Relaxed structures from a DFT study of the aqueous cleavage of the Nb-N bond of NbO(OH)2-NHNbO(OH)2 (a cluster model of the oxidised surface of a nitride of Nb) by HCl; 3 further explicit waters, its parts already together

They can include metastable forms and fragments. Learned potentials proposed many of the starting structures.

The reactants' complex (1 Cl, 12 H, 1 N, 2 Nb and 9 O atoms, singlet), relaxed in B3LYP-D4 in a continuum of water:
25
pbc="F F F"
O -1.727 -0.016 1.79
Nb -0.071 0.437 2.066
O 0.232 1.399 3.694
O 0.782 -1.232 2.409
N 1.095 0.52 0.228
Nb 0.264 0.256 -1.843
O -0.951 1.734 -1.414
O 1.481 -1.608 -1.525
O -0.583 -0.66 -3.333
Cl 0.242 -3.591 0.431
O -0.48 2.458 1.133
O 1.527 1.045 -2.715
O -1.361 -1.137 -0.728
H -0.477 1.703 4.285
H 0.605 -2.055 1.886
H 1.541 1.444 0.175
H 1.702 -2.076 -2.347
H -1.283 -1.305 -3.143
H -0.867 2.553 -1.93
H -0.773 2.339 0.188
H -1.174 2.97 1.58
H 1.137 -2.303 -0.893
H -0.99 -1.995 -0.413
H 1.868 -0.143 0.337
H -1.739 -0.736 0.084

The products' complex (1 Cl, 12 H, 1 N, 2 Nb and 9 O atoms, singlet), relaxed in B3LYP-D4 in a continuum of water:
25
pbc="F F F"
O -2.05 2.893 1.612
Nb -1.236 1.705 0.65
O -1.974 -0.134 0.865
O 0.449 2.396 0.028
N 0.043 0.949 2.414
Nb 0.704 -0.912 -2.183
O 1.623 0.343 -1.418
O -0.15 -1.708 -0.291
O -1.082 -0.348 -2.465
Cl 1.957 -3.008 -1.904
O -2.067 1.76 -1.158
O 1.244 -0.847 -4.039
O 1.606 -1.62 1.735
H -2.222 -0.478 1.737
H 1.012 1.757 -0.471
H 0.674 1.675 2.762
H 0.512 -1.8 0.445
H -1.498 0.451 -2.026
H 0.627 0.142 2.154
H 2.147 -0.673 -4.347
H -3.027 1.862 -1.252
H 2.529 -1.556 1.442
H 1.602 -2.326 2.4
H -0.527 0.648 3.21
H -0.897 -1.171 0.101

An intermediate (1 Cl, 12 H, 1 N, 2 Nb and 9 O atoms, singlet), relaxed in B3LYP-D4 in a continuum of water:
25
pbc="F F F"
O -0.106 -3.481 -1.007
Nb 0.06 -1.96 -0.225
O -2.027 -1.217 -0.598
O 1.94 -1.685 0.105
N 0.209 -0.415 -1.733
Nb 0.09 1.809 -1.246
O -1.417 1.27 -0.084
O 0.469 3.53 -0.424
O -0.821 2.269 -2.646
Cl 2.351 1.757 -2.313
O -0.535 -2.026 1.63
O -0.522 0.577 2.444
O 1.473 1.092 0.645
H -2.696 -1.593 -0.002
H 2.664 -2.138 -0.357
H 1.089 -0.572 -2.234
H 1.055 3.599 0.347
H -2.011 -0.224 -0.427
H -0.53 -0.555 -2.431
H 0.904 0.939 1.436
H -0.608 -0.404 2.379
H -0.731 0.824 3.357
H -1.221 1.12 0.871
H 1.962 0.256 0.52
H -1.04 -2.772 1.993
